Relaxed structures from a DFT study of an adlayer of dmbd on Al-terminated RuAl(100)

They can include metastable forms and reference structures, such as a clean host or a free molecule. Learned potentials proposed many of the starting structures, and made any amorphous part.

A slab (Al72C36H60Ru54), relaxed in rev-vdW-DF2 with the first 72 atoms held:
222
Lattice="12.6974 0 0 0 12.6974 0 0 0 27.5" pbc="T T F"
Al 0 0 6
Al 4.233 0 6
Al 8.465 0 6
Al 2.116 2.116 6
Al 6.349 2.116 6
Al 10.581 2.116 6
Al 0 4.233 6
Al 4.233 4.233 6
Al 8.465 4.233 6
Al 2.116 6.349 6
Al 6.349 6.349 6
Al 10.581 6.349 6
Al 0 8.465 6
Al 4.233 8.465 6
Al 8.465 8.465 6
Al 2.116 10.581 6
Al 6.349 10.581 6
Al 10.581 10.581 6
Ru 2.116 0 7.496
Ru 6.349 0 7.496
Ru 10.581 0 7.496
Ru 0 2.116 7.496
Ru 4.233 2.116 7.496
Ru 8.465 2.116 7.496
Ru 2.116 4.233 7.496
Ru 6.349 4.233 7.496
Ru 10.581 4.233 7.496
Ru 0 6.349 7.496
Ru 4.233 6.349 7.496
Ru 8.465 6.349 7.496
Ru 2.116 8.465 7.496
Ru 6.349 8.465 7.496
Ru 10.581 8.465 7.496
Ru 0 10.581 7.496
Ru 4.233 10.581 7.496
Ru 8.465 10.581 7.496
Al 0 0 8.993
Al 4.233 0 8.993
Al 8.465 0 8.993
Al 2.116 2.116 8.993
Al 6.349 2.116 8.993
Al 10.581 2.116 8.993
Al 0 4.233 8.993
Al 4.233 4.233 8.993
Al 8.465 4.233 8.993
Al 2.116 6.349 8.993
Al 6.349 6.349 8.993
Al 10.581 6.349 8.993
Al 0 8.465 8.993
Al 4.233 8.465 8.993
Al 8.465 8.465 8.993
Al 2.116 10.581 8.993
Al 6.349 10.581 8.993
Al 10.581 10.581 8.993
Ru 2.116 0 10.489
Ru 6.349 0 10.489
Ru 10.581 0 10.489
Ru 0 2.116 10.489
Ru 4.233 2.116 10.489
Ru 8.465 2.116 10.489
Ru 2.116 4.233 10.489
Ru 6.349 4.233 10.489
Ru 10.581 4.233 10.489
Ru 0 6.349 10.489
Ru 4.233 6.349 10.489
Ru 8.465 6.349 10.489
Ru 2.116 8.465 10.489
Ru 6.349 8.465 10.489
Ru 10.581 8.465 10.489
Ru 0 10.581 10.489
Ru 4.233 10.581 10.489
Ru 8.465 10.581 10.489
Al 4.223 8.468 11.945
Al 4.236 0.006 11.954
Al 8.457 0.014 11.988
Al 2.118 2.136 11.979
Al 6.361 2.107 11.983
Al 10.578 2.118 11.966
Al 4.233 4.232 11.954
Al 8.47 4.23 11.99
Al 12.688 4.209 11.982
Al 6.345 6.33 11.966
Al 10.592 6.347 11.956
Al 2.121 6.366 11.975
Al 12.685 8.441 11.978
Al 8.475 8.48 11.965
Al 2.116 10.598 11.973
Al 6.349 10.589 11.983
Al 10.584 10.587 11.959
Al 12.687 12.675 11.981
Ru 2.07 0.03 13.505
Ru 10.585 0.004 13.498
Ru 0.045 2.071 13.539
Ru 4.227 2.126 13.489
Ru 6.392 4.236 13.523
Ru 10.583 4.24 13.497
Ru 2.067 4.269 13.512
Ru 0.062 6.302 13.538
Ru 4.238 6.358 13.472
Ru 8.43 6.385 13.493
Ru 6.388 8.432 13.475
Ru 2.056 8.5 13.505
Ru 10.575 8.466 13.481
Ru 0.052 10.534 13.535
Ru 4.228 10.582 13.476
Ru 8.425 10.571 13.529
Ru 8.447 2.142 13.585
Ru 6.366 12.692 13.558
Al 4.215 0.004 14.709
Al 10.6 2.126 14.738
Al 4.223 4.256 14.703
Al 10.6 6.36 14.706
Al 4.212 8.466 14.68
Al 10.593 10.574 14.71
Al 6.32 2.133 14.895
Al 8.478 12.684 14.885
Al 2.143 2.163 15.014
Al 12.663 4.133 15.035
Al 8.493 4.314 15.037
Al 6.348 6.302 15.024
Al 2.17 6.411 15.034
Al 12.647 8.365 15.025
Al 8.472 8.493 15.042
Al 6.308 10.55 14.986
Al 2.156 10.633 15.033
Al 12.675 12.594 15.026
H 6.049 8.704 16.318
H 9.073 6.057 16.564
H 2.754 3.719 16.834
H 2.506 8.125 16.789
C 5.939 9.677 16.843
H 2.447 12.349 16.791
C 2.513 2.641 16.993
H 0.909 4.915 17.034
C 8.871 5.037 16.965
H 5.149 5.339 16.964
C 5.976 6.098 17.014
C 2.432 7.039 17.009
H 9.485 9.62 16.973
H 4.853 9.82 16.991
C 2.393 11.263 17.008
C 0.066 4.197 17.086
C 12.569 8.4 17.067
C 8.778 8.753 17.053
H 0.601 9.238 17.123
C 12.528 12.62 17.058
H 11.498 0.278 17.229
H 0.463 0.829 17.207
H 3.461 2.137 17.232
H 9.864 4.634 17.228
H 7.686 11.398 17.225
C 6.325 2.553 17.327
H 9.083 2.694 17.25
H 7.071 3.344 17.251
H 3.434 6.691 17.297
H 5.416 7.016 17.283
H 9.462 7.932 17.342
H 11.588 8.849 17.294
H 3.402 10.946 17.315
H 5.659 12.042 17.267
C 8.416 12.203 17.302
H 11.886 4.796 17.377
H 9.457 11.902 17.438
C 8.064 0.807 17.547
H 5.295 2.883 17.48
C 6.662 1.244 17.558
C 5.617 0.236 17.912
H 4.607 0.662 17.87
H 10.117 1.365 17.855
C 9.114 1.806 17.899
C 1.546 2.478 18.099
C 0.362 3.17 18.1
C 1.454 6.778 18.084
C 0.214 7.37 18.064
C 1.411 10.992 18.084
C 0.183 11.597 18.072
C 8.051 5.222 18.209
C 6.795 5.738 18.217
C 7.892 9.036 18.238
C 6.626 9.527 18.152
H 10.887 6.854 18.566
H 10.907 10.922 18.622
H 2.526 5.044 18.81
H 2.537 9.288 18.787
H 2.386 0.64 18.878
H 8.945 2.167 18.926
H 11.061 3.304 18.868
H 5.793 12.575 18.94
C 11.841 7.071 19.076
H 4.911 10.42 19.129
C 11.82 11.32 19.103
C 1.986 1.602 19.24
C 12.055 2.997 19.208
C 1.95 5.899 19.201
C 1.893 10.086 19.188
H 9.754 4.648 19.435
H 5.079 6.353 19.39
C 5.801 9.833 19.386
C 8.682 4.853 19.536
C 6.07 5.903 19.538
H 11.983 1.961 19.57
H 8.889 7.727 19.615
C 8.552 8.775 19.566
H 11.516 12.25 19.617
H 12.069 6.219 19.729
H 11.645 7.949 19.718
H 9.463 9.39 19.681
H 2.805 2.1 19.793
H 1.159 5.5 19.847
H 2.643 6.477 19.841
H 1.089 9.602 19.756
H 5.439 8.904 19.862
H 12.12 10.596 19.87
H 2.51 10.662 19.903
H 1.191 1.377 19.961
H 8.206 3.963 19.989
H 5.92 4.933 20.047
H 12.3 3.631 20.081
H 6.626 6.542 20.245
H 6.362 10.392 20.151
H 8.573 5.657 20.28
H 7.904 8.963 20.431

A slab (Al72C36H60Ru54), relaxed in rev-vdW-DF2 with the first 72 atoms held:
222
Lattice="12.6974 0 0 0 12.6974 0 0 0 27.5" pbc="T T F"
Al 0 0 6
Al 4.233 0 6
Al 8.465 0 6
Al 2.116 2.116 6
Al 6.349 2.116 6
Al 10.581 2.116 6
Al 0 4.233 6
Al 4.233 4.233 6
Al 8.465 4.233 6
Al 2.116 6.349 6
Al 6.349 6.349 6
Al 10.581 6.349 6
Al 0 8.465 6
Al 4.233 8.465 6
Al 8.465 8.465 6
Al 2.116 10.581 6
Al 6.349 10.581 6
Al 10.581 10.581 6
Ru 2.116 0 7.496
Ru 6.349 0 7.496
Ru 10.581 0 7.496
Ru 0 2.116 7.496
Ru 4.233 2.116 7.496
Ru 8.465 2.116 7.496
Ru 2.116 4.233 7.496
Ru 6.349 4.233 7.496
Ru 10.581 4.233 7.496
Ru 0 6.349 7.496
Ru 4.233 6.349 7.496
Ru 8.465 6.349 7.496
Ru 2.116 8.465 7.496
Ru 6.349 8.465 7.496
Ru 10.581 8.465 7.496
Ru 0 10.581 7.496
Ru 4.233 10.581 7.496
Ru 8.465 10.581 7.496
Al 0 0 8.993
Al 4.233 0 8.993
Al 8.465 0 8.993
Al 2.116 2.116 8.993
Al 6.349 2.116 8.993
Al 10.581 2.116 8.993
Al 0 4.233 8.993
Al 4.233 4.233 8.993
Al 8.465 4.233 8.993
Al 2.116 6.349 8.993
Al 6.349 6.349 8.993
Al 10.581 6.349 8.993
Al 0 8.465 8.993
Al 4.233 8.465 8.993
Al 8.465 8.465 8.993
Al 2.116 10.581 8.993
Al 6.349 10.581 8.993
Al 10.581 10.581 8.993
Ru 2.116 0 10.489
Ru 6.349 0 10.489
Ru 10.581 0 10.489
Ru 0 2.116 10.489
Ru 4.233 2.116 10.489
Ru 8.465 2.116 10.489
Ru 2.116 4.233 10.489
Ru 6.349 4.233 10.489
Ru 10.581 4.233 10.489
Ru 0 6.349 10.489
Ru 4.233 6.349 10.489
Ru 8.465 6.349 10.489
Ru 2.116 8.465 10.489
Ru 6.349 8.465 10.489
Ru 10.581 8.465 10.489
Ru 0 10.581 10.489
Ru 4.233 10.581 10.489
Ru 8.465 10.581 10.489
Al 10.581 10.588 11.947
Al 4.238 0.01 11.963
Al 8.459 0.02 11.983
Al 2.112 2.131 11.981
Al 6.356 2.109 11.989
Al 10.581 2.121 11.961
Al 4.239 4.227 11.985
Al 8.455 4.234 12.005
Al 12.693 4.209 11.983
Al 6.335 6.322 11.972
Al 10.59 6.34 11.95
Al 2.132 6.369 11.971
Al 12.678 8.443 11.965
Al 4.234 8.456 11.955
Al 8.464 8.486 11.956
Al 2.13 10.608 11.964
Al 6.344 10.572 11.985
Al 12.696 12.688 11.981
Ru 2.079 0.014 13.522
Ru 10.594 0.003 13.492
Ru 0.033 2.079 13.547
Ru 4.215 2.136 13.503
Ru 10.591 4.241 13.502
Ru 2.095 4.285 13.498
Ru 0.062 6.327 13.515
Ru 4.236 6.312 13.516
Ru 8.425 6.397 13.481
Ru 6.393 8.411 13.493
Ru 2.064 8.511 13.467
Ru 10.559 8.461 13.465
Ru 0.051 10.54 13.49
Ru 4.233 10.588 13.487
Ru 8.427 10.584 13.509
Ru 8.457 2.14 13.568
Ru 6.348 4.246 13.567
Ru 6.37 12.657 13.565
Al 4.226 0.013 14.734
Al 10.603 2.124 14.737
Al 10.6 6.364 14.702
Al 4.236 8.456 14.675
Al 10.591 10.569 14.679
Al 6.327 2.112 14.82
Al 2.12 2.165 14.929
Al 8.492 12.684 14.888
Al 0.01 4.206 14.979
Al 4.177 4.209 14.994
Al 8.495 4.319 15.006
Al 2.167 6.484 15.02
Al 12.629 8.391 15
Al 8.454 8.525 15.041
Al 6.338 10.468 15.024
Al 2.136 10.583 15.009
Al 12.695 12.602 15.038
Al 6.348 6.293 15.074
H 9.015 6.12 16.506
H 2.356 8.34 16.689
H 11.567 11.154 16.665
H 2.478 12.198 16.696
H 5.051 9.344 16.832
C 3.48 4.053 16.905
C 8.942 5.087 16.913
C 0.398 4.192 17.004
H 2.939 4.996 17.046
C 2.416 7.271 16.977
C 12.498 8.453 17.041
C 8.789 8.839 17.025
H 9.495 9.703 16.975
C 5.905 10.059 16.974
C 2.387 11.128 16.971
C 12.228 12.025 16.957
H 7.256 3.212 17.109
H 9.983 4.768 17.102
H 0.911 5.162 17.066
C 6.202 6.346 17.091
H 0.454 9.342 17.141
H 10.401 1.467 17.18
C 2.574 2.901 17.25
H 5.116 6.195 17.243
H 3.466 7.068 17.245
H 11.473 8.8 17.242
H 3.4 10.79 17.235
H 9.641 11.888 17.187
H 11.489 0.072 17.29
H 6.332 7.437 17.263
H 9.472 8.01 17.298
H 5.348 10.971 17.28
C 8.617 12.249 17.296
H 4.175 1.451 17.369
H 9.231 2.815 17.36
C 1.196 3.061 17.449
H 7.835 11.495 17.386
H 4.314 4.079 17.624
H 12.147 4.269 17.557
C 8.405 0.845 17.671
C 9.524 1.827 17.736
C 6.641 2.532 17.695
C 3.295 1.773 17.951
H 5.685 2.923 18.03
C 7.081 1.32 18.096
H 12.074 2.129 18.117
C 1.498 6.988 18.103
C 0.213 7.459 18.055
H 2.684 0.887 18.152
H 0.784 1.04 18.219
C 8.161 5.143 18.183
C 6.907 5.667 18.234
C 7.896 9.057 18.22
C 6.641 9.571 18.195
C 1.499 11.016 18.161
C 0.24 11.526 18.182
C 0.453 2.079 18.307
H 5.633 12.443 18.399
H 10.914 6.827 18.532
H 9.834 1.968 18.787
H 3.678 2.139 18.924
C 6.266 0.426 18.989
H 2.626 9.398 18.994
H 2.053 5.111 19.096
C 11.864 7.041 19.051
H 9.896 4.387 19.248
H 4.901 8.904 19.248
H 11.194 10.806 19.239
C 2.031 6.202 19.276
C 2.121 10.314 19.34
H 0.607 2.377 19.362
C 8.839 4.619 19.438
H 5.106 5.301 19.363
C 5.748 9.594 19.416
C 12.046 11.495 19.399
C 6.126 5.691 19.525
H 3.07 6.505 19.484
H 8.724 7.55 19.525
C 8.576 8.643 19.505
H 9.584 9.09 19.543
H 5.602 1.017 19.632
H 12.139 6.144 19.62
H 5.294 10.586 19.57
H 6.913 12.496 19.617
H 11.602 12.492 19.574
H 8.361 3.703 19.826
H 11.642 7.851 19.771
H 2.901 10.943 19.805
H 5.999 6.729 19.883
H 1.405 10.021 20.116
H 1.447 6.374 20.19
H 6.583 5.108 20.335
H 8.816 5.359 20.255
H 12.554 11.195 20.324
H 8.049 8.933 20.421
H 6.233 9.295 20.352

A slab (Al72C36H60Ru54), relaxed in rev-vdW-DF2 with the first 72 atoms held:
222
Lattice="12.6974 0 0 0 12.6974 0 0 0 27.5" pbc="T T F"
Al 0 0 6
Al 4.233 0 6
Al 8.465 0 6
Al 2.116 2.116 6
Al 6.349 2.116 6
Al 10.581 2.116 6
Al 0 4.233 6
Al 4.233 4.233 6
Al 8.465 4.233 6
Al 2.116 6.349 6
Al 6.349 6.349 6
Al 10.581 6.349 6
Al 0 8.465 6
Al 4.233 8.465 6
Al 8.465 8.465 6
Al 2.116 10.581 6
Al 6.349 10.581 6
Al 10.581 10.581 6
Ru 2.116 0 7.496
Ru 6.349 0 7.496
Ru 10.581 0 7.496
Ru 0 2.116 7.496
Ru 4.233 2.116 7.496
Ru 8.465 2.116 7.496
Ru 2.116 4.233 7.496
Ru 6.349 4.233 7.496
Ru 10.581 4.233 7.496
Ru 0 6.349 7.496
Ru 4.233 6.349 7.496
Ru 8.465 6.349 7.496
Ru 2.116 8.465 7.496
Ru 6.349 8.465 7.496
Ru 10.581 8.465 7.496
Ru 0 10.581 7.496
Ru 4.233 10.581 7.496
Ru 8.465 10.581 7.496
Al 0 0 8.993
Al 4.233 0 8.993
Al 8.465 0 8.993
Al 2.116 2.116 8.993
Al 6.349 2.116 8.993
Al 10.581 2.116 8.993
Al 0 4.233 8.993
Al 4.233 4.233 8.993
Al 8.465 4.233 8.993
Al 2.116 6.349 8.993
Al 6.349 6.349 8.993
Al 10.581 6.349 8.993
Al 0 8.465 8.993
Al 4.233 8.465 8.993
Al 8.465 8.465 8.993
Al 2.116 10.581 8.993
Al 6.349 10.581 8.993
Al 10.581 10.581 8.993
Ru 2.116 0 10.489
Ru 6.349 0 10.489
Ru 10.581 0 10.489
Ru 0 2.116 10.489
Ru 4.233 2.116 10.489
Ru 8.465 2.116 10.489
Ru 2.116 4.233 10.489
Ru 6.349 4.233 10.489
Ru 10.581 4.233 10.489
Ru 0 6.349 10.489
Ru 4.233 6.349 10.489
Ru 8.465 6.349 10.489
Ru 2.116 8.465 10.489
Ru 6.349 8.465 10.489
Ru 10.581 8.465 10.489
Ru 0 10.581 10.489
Ru 4.233 10.581 10.489
Ru 8.465 10.581 10.489
Al 4.224 8.47 11.945
Al 4.234 0.009 11.955
Al 8.453 0.02 11.988
Al 2.119 2.134 11.98
Al 6.363 2.103 11.989
Al 10.579 2.118 11.966
Al 4.234 4.234 11.956
Al 8.471 4.232 11.991
Al 12.689 4.21 11.981
Al 6.345 6.325 11.961
Al 10.592 6.346 11.956
Al 2.122 6.365 11.976
Al 12.688 8.441 11.981
Al 8.476 8.482 11.961
Al 2.112 10.597 11.975
Al 6.346 10.582 11.984
Al 10.585 10.588 11.957
Al 12.686 12.676 11.981
Ru 2.069 0.027 13.512
Ru 10.58 0.003 13.501
Ru 0.047 2.075 13.536
Ru 4.227 2.127 13.487
Ru 6.393 4.243 13.526
Ru 10.584 4.24 13.501
Ru 2.071 4.269 13.515
Ru 0.063 6.3 13.538
Ru 4.239 6.364 13.475
Ru 8.43 6.391 13.494
Ru 6.392 8.418 13.467
Ru 2.064 8.498 13.508
Ru 10.571 8.467 13.479
Ru 0.045 10.535 13.534
Ru 4.22 10.589 13.47
Ru 8.428 10.581 13.516
Ru 8.448 2.142 13.585
Ru 6.359 12.67 13.573
Al 4.206 0.002 14.717
Al 10.601 2.125 14.737
Al 4.226 4.261 14.704
Al 10.6 6.362 14.704
Al 4.234 8.479 14.684
Al 10.588 10.574 14.711
Al 6.319 2.13 14.875
Al 8.47 12.684 14.89
Al 2.149 2.162 15.016
Al 12.67 4.13 15.035
Al 8.498 4.32 15.035
Al 6.348 6.319 15.037
Al 2.172 6.415 15.037
Al 12.645 8.364 15.018
Al 8.447 8.511 15.034
Al 6.319 10.464 14.993
Al 2.137 10.623 15.035
Al 12.664 12.602 15.01
H 8.991 6.088 16.567
H 5.124 9.017 16.643
H 2.457 8.145 16.789
H 2.819 3.686 16.852
C 5.831 9.862 16.896
H 2.593 12.183 16.891
C 2.548 2.612 16.999
H 0.942 4.891 17.023
C 8.848 5.062 16.971
H 5.073 5.463 16.979
C 5.97 6.137 17.021
C 2.411 7.06 17.011
C 8.756 8.808 17.024
H 9.431 9.7 17.008
C 2.365 11.105 17.048
H 0.774 0.724 17.08
H 7.108 3.369 17.148
C 0.094 4.179 17.086
C 12.522 8.377 17.061
H 0.525 9.24 17.139
C 12.635 12.691 17.056
H 3.482 2.076 17.229
H 9.862 4.707 17.23
H 5.104 10.626 17.218
H 7.603 11.456 17.25
H 5.172 12.545 17.243
H 11.735 0.582 17.285
C 6.356 2.608 17.346
H 9.067 2.747 17.311
H 3.421 6.741 17.308
H 5.505 7.108 17.294
H 9.466 8.001 17.297
H 11.523 8.793 17.271
C 8.366 12.233 17.293
H 11.92 4.784 17.382
H 3.299 10.613 17.358
H 9.4 11.89 17.381
H 5.34 2.973 17.518
C 8.068 0.842 17.578
C 6.683 1.319 17.667
H 10.148 1.367 17.67
C 9.165 1.808 17.874
C 0.178 7.343 18.05
C 5.617 0.367 18.112
C 1.575 2.462 18.103
C 0.392 3.153 18.1
C 1.429 6.774 18.076
C 6.544 9.41 18.142
C 1.334 10.933 18.094
C 0.159 11.644 18.061
C 8.014 5.189 18.212
C 6.756 5.697 18.221
C 7.824 8.965 18.199
H 10.848 6.821 18.538
H 4.805 0.898 18.625
H 2.523 5.054 18.803
H 6.02 12.288 18.774
H 2.4 0.618 18.889
H 9.132 2.076 18.942
H 11.1 3.337 18.884
H 2.281 9.175 18.927
H 10.885 11.998 18.897
C 11.805 7.011 19.053
H 4.722 8.82 19.107
C 11.806 11.445 19.129
C 1.999 1.581 19.247
C 12.083 2.977 19.207
C 1.931 5.899 19.193
C 5.618 9.424 19.34
C 1.693 10.045 19.255
H 11.537 10.384 19.258
H 9.697 4.566 19.441
H 4.999 6.205 19.384
H 11.971 1.93 19.527
C 8.621 4.756 19.529
C 6.003 5.788 19.533
H 8.78 7.555 19.52
C 8.503 8.621 19.503
H 9.449 9.185 19.577
H 5.239 10.439 19.555
H 12.03 6.133 19.67
H 11.617 7.862 19.734
H 2.811 2.075 19.814
H 1.142 5.487 19.833
H 2.611 6.486 19.839
H 0.823 9.672 19.809
H 8.143 3.839 19.923
H 1.193 1.359 19.958
H 5.886 4.796 20.008
H 2.327 10.607 19.969
H 12.356 3.563 20.105
H 12.154 11.806 20.114
H 8.488 5.52 20.312
H 6.522 6.425 20.27
H 6.051 9.022 20.262
H 7.915 8.842 20.401

A slab (Al72C36H60Ru54), relaxed in rev-vdW-DF2 with the first 72 atoms held:
222
Lattice="12.6974 0 0 0 12.6974 0 0 0 27.5" pbc="T T F"
Al 0 0 6
Al 4.233 0 6
Al 8.465 0 6
Al 2.116 2.116 6
Al 6.349 2.116 6
Al 10.581 2.116 6
Al 0 4.233 6
Al 4.233 4.233 6
Al 8.465 4.233 6
Al 2.116 6.349 6
Al 6.349 6.349 6
Al 10.581 6.349 6
Al 0 8.465 6
Al 4.233 8.465 6
Al 8.465 8.465 6
Al 2.116 10.581 6
Al 6.349 10.581 6
Al 10.581 10.581 6
Ru 2.116 0 7.496
Ru 6.349 0 7.496
Ru 10.581 0 7.496
Ru 0 2.116 7.496
Ru 4.233 2.116 7.496
Ru 8.465 2.116 7.496
Ru 2.116 4.233 7.496
Ru 6.349 4.233 7.496
Ru 10.581 4.233 7.496
Ru 0 6.349 7.496
Ru 4.233 6.349 7.496
Ru 8.465 6.349 7.496
Ru 2.116 8.465 7.496
Ru 6.349 8.465 7.496
Ru 10.581 8.465 7.496
Ru 0 10.581 7.496
Ru 4.233 10.581 7.496
Ru 8.465 10.581 7.496
Al 0 0 8.993
Al 4.233 0 8.993
Al 8.465 0 8.993
Al 2.116 2.116 8.993
Al 6.349 2.116 8.993
Al 10.581 2.116 8.993
Al 0 4.233 8.993
Al 4.233 4.233 8.993
Al 8.465 4.233 8.993
Al 2.116 6.349 8.993
Al 6.349 6.349 8.993
Al 10.581 6.349 8.993
Al 0 8.465 8.993
Al 4.233 8.465 8.993
Al 8.465 8.465 8.993
Al 2.116 10.581 8.993
Al 6.349 10.581 8.993
Al 10.581 10.581 8.993
Ru 2.116 0 10.489
Ru 6.349 0 10.489
Ru 10.581 0 10.489
Ru 0 2.116 10.489
Ru 4.233 2.116 10.489
Ru 8.465 2.116 10.489
Ru 2.116 4.233 10.489
Ru 6.349 4.233 10.489
Ru 10.581 4.233 10.489
Ru 0 6.349 10.489
Ru 4.233 6.349 10.489
Ru 8.465 6.349 10.489
Ru 2.116 8.465 10.489
Ru 6.349 8.465 10.489
Ru 10.581 8.465 10.489
Ru 0 10.581 10.489
Ru 4.233 10.581 10.489
Ru 8.465 10.581 10.489
Al 4.225 8.47 11.945
Al 4.235 0.009 11.954
Al 8.454 0.021 11.988
Al 2.118 2.134 11.979
Al 6.363 2.104 11.988
Al 10.579 2.118 11.966
Al 4.234 4.235 11.956
Al 8.471 4.232 11.991
Al 12.69 4.21 11.982
Al 6.345 6.326 11.961
Al 10.593 6.346 11.956
Al 2.122 6.365 11.976
Al 12.688 8.441 11.981
Al 8.476 8.483 11.96
Al 2.112 10.597 11.974
Al 6.346 10.583 11.984
Al 10.585 10.589 11.957
Al 12.686 12.676 11.981
Ru 2.069 0.027 13.511
Ru 10.58 0.004 13.501
Ru 0.047 2.074 13.537
Ru 4.227 2.128 13.487
Ru 6.393 4.245 13.527
Ru 10.585 4.241 13.501
Ru 2.071 4.269 13.515
Ru 0.063 6.3 13.538
Ru 4.24 6.365 13.475
Ru 8.43 6.392 13.493
Ru 6.392 8.42 13.468
Ru 2.064 8.498 13.508
Ru 10.571 8.467 13.479
Ru 0.045 10.535 13.533
Ru 4.221 10.589 13.47
Ru 8.428 10.583 13.516
Ru 8.448 2.144 13.586
Ru 6.36 12.671 13.573
Al 4.207 0.002 14.715
Al 10.601 2.126 14.738
Al 4.226 4.261 14.704
Al 10.601 6.363 14.704
Al 4.234 8.48 14.684
Al 10.589 10.574 14.711
Al 6.319 2.132 14.875
Al 8.47 12.687 14.89
Al 2.148 2.16 15.015
Al 12.67 4.13 15.034
Al 8.499 4.323 15.035
Al 6.35 6.322 15.037
Al 2.173 6.415 15.037
Al 12.646 8.365 15.019
Al 8.448 8.514 15.034
Al 6.319 10.466 14.994
Al 2.138 10.624 15.033
Al 12.666 12.6 15.013
H 9.011 6.093 16.561
H 5.129 9.025 16.651
H 2.466 8.142 16.788
H 2.821 3.676 16.855
C 5.836 9.871 16.9
H 2.565 12.21 16.872
C 2.546 2.603 16.999
H 0.953 4.883 17.021
C 8.86 5.069 16.969
H 5.086 5.471 16.99
C 5.98 6.147 17.023
C 2.418 7.057 17.01
C 8.763 8.82 17.022
H 9.442 9.709 16.999
C 2.362 11.13 17.039
H 0.693 0.755 17.112
C 0.099 4.179 17.085
C 12.532 8.379 17.063
H 0.54 9.237 17.137
C 12.599 12.673 17.057
H 3.478 2.063 17.229
H 7.1 3.385 17.156
H 9.871 4.707 17.225
H 5.109 10.637 17.22
H 7.597 11.472 17.242
H 5.151 12.567 17.239
H 11.661 0.51 17.27
C 6.347 2.622 17.349
H 9.063 2.755 17.311
H 3.427 6.735 17.305
H 5.514 7.118 17.291
H 9.47 8.012 17.298
H 11.536 8.801 17.277
H 3.308 10.661 17.349
C 8.359 12.25 17.292
H 11.93 4.791 17.383
H 9.392 11.907 17.383
H 5.331 2.987 17.517
C 8.058 0.857 17.583
C 6.672 1.332 17.666
H 10.137 1.382 17.712
C 9.15 1.824 17.889
C 5.606 0.38 18.108
C 1.57 2.452 18.1
C 0.39 3.149 18.097
C 1.437 6.773 18.077
C 0.187 7.345 18.052
C 6.555 9.429 18.145
C 1.34 10.942 18.091
C 0.152 11.63 18.064
C 8.032 5.21 18.211
C 6.774 5.719 18.223
C 7.836 8.988 18.2
H 10.855 6.832 18.542
H 4.8 0.909 18.632
H 2.529 5.051 18.801
H 6.011 12.294 18.761
H 2.396 0.609 18.885
H 11.099 3.343 18.881
H 2.311 9.191 18.91
H 10.857 11.898 18.88
H 9.094 2.11 18.952
C 11.815 7.015 19.056
H 4.74 8.841 19.125
C 11.81 11.418 19.14
C 1.988 1.568 19.244
C 12.079 2.973 19.202
C 1.938 5.896 19.192
C 1.725 10.059 19.247
C 5.635 9.449 19.348
H 11.608 10.351 19.324
H 9.719 4.591 19.437
H 5.024 6.24 19.391
H 11.958 1.924 19.513
C 8.646 4.791 19.531
C 6.029 5.823 19.538
H 8.8 7.596 19.536
C 8.524 8.662 19.503
H 9.473 9.224 19.562
H 5.255 10.464 19.558
H 12.036 6.133 19.668
H 11.632 7.863 19.74
H 2.794 2.063 19.819
H 1.15 5.485 19.832
H 2.62 6.481 19.839
H 0.868 9.683 19.821
H 1.178 1.34 19.947
H 8.164 3.885 19.943
H 2.37 10.626 19.947
H 5.914 4.837 20.024
H 12.356 3.549 20.104
H 12.131 11.853 20.105
H 8.526 5.567 20.303
H 6.552 6.468 20.265
H 6.075 9.054 20.271
H 7.944 8.899 20.402
